Relaxed surfaces of ZnBeSiTe4 (I-4)

Miller indices refer to the conventional cell with roughly a = 5.8 Å, c = 11.4 Å. A slab's termination, or an adsorbate's site, needn't be the most stable one. Unless it was free, the lattice is the bulk crystal's, which may come from another functional.

A (101) slab (3 Be, 3 Si, 12 Te and 3 Zn atoms), relaxed in r2SCAN with the first 7 atoms held:
21
Lattice="5.9664 0 0 -2.9832 6.3407 0 0 0 28.7341" pbc="T T F"
Te 1.432 5.56 12.395
Zn 2.983 3.534 13.123
Te 1.387 1.529 13.811
Si 0 6.002 14.439
Te -1.432 4.058 15.211
Be 0 2.13 15.755
Te 4.579 0.181 16.339
Te 4.304 2.001 7.045
Zn 5.632 0.253 8.373
Te 1.355 4.337 8.474
Si 3.032 2.522 9.1
Te 1.631 0.573 9.993
Be 0.008 4.916 10.467
Te -1.409 3.019 11.065
Te 1.413 2.734 17.673
Zn 3.002 0.767 18.413
Te -1.529 5.037 18.984
Si 0.032 3.165 19.758
Be 2.666 5.469 20.47
Te 4.523 1.242 20.562
Te 1.47 3.813 21.667

A (102) slab (6 Be, 6 Si, 24 Te and 6 Zn atoms), relaxed in r2SCAN with the first 21 atoms held:
42
Lattice="5.9664 0 0 0 16.3589 0 0 0 26.6464" pbc="T T F"
Te 4.579 1.794 11.174
Be 0 3.827 11.249
Si 0 7.917 11.249
Zn 0 12.007 11.249
Te 4.416 14.159 11.211
Te 4.371 9.887 11.255
Te 4.534 5.828 11.354
Te 1.596 7.797 13.215
Zn 2.983 1.651 13.289
Te 1.432 3.804 13.252
Be 2.983 9.831 13.289
Si 2.983 13.92 13.289
Te 1.387 15.89 13.296
Te 1.551 11.831 13.394
Si 0 3.565 15.33
Te 4.371 5.535 15.337
Zn 0 7.655 15.33
Te 4.416 9.807 15.293
Te 4.579 13.801 15.255
Be 0 15.834 15.33
Te 4.534 1.476 15.435
Te 4.267 2.207 7.045
Te 4.359 14.331 7.132
Zn 5.623 0.152 7.758
Si 5.078 12.202 8.364
Te 1.552 12.247 9.042
Te 1.239 8.141 9.115
Be 2.92 14.28 9.144
Si 3.031 2.015 9.177
Te 1.32 3.892 9.152
Te 1.589 16.283 9.44
Zn 2.589 6.077 9.713
Be 2.604 5.495 16.875
Te 1.558 11.598 17.209
Zn 2.969 13.832 17.341
Te 1.41 3.53 17.376
Si 3.067 9.572 17.417
Te 1.539 7.519 17.589
Te 0.969 15.557 17.658
Be 5.688 11.675 18.646
Te 5.064 13.947 19.076
Te 4.484 9.804 19.449
